Relaxed crystal structures

AlTe (R-3m), relaxed in HSE06+D3:
{"group": "R-3m", "cell": {"a": 4.038, "c": 25.046}, "sites": [["Al", "6c", 0, 0, 0.0503], ["Te", "6c", 0, 0, 0.2328]]}

GaSe (R-3m), relaxed in HSE06+D3:
{"group": "R-3m", "cell": {"a": 3.742, "c": 23.545}, "sites": [["Ga", "6c", 0, 0, 0.0515], ["Se", "6c", 0, 0, 0.233]]}

GaTe (R-3m), relaxed in HSE06+D3:
{"group": "R-3m", "cell": {"a": 4.04, "c": 24.442}, "sites": [["Ga", "6c", 0, 0, 0.0493], ["Te", "6c", 0, 0, 0.2329]]}
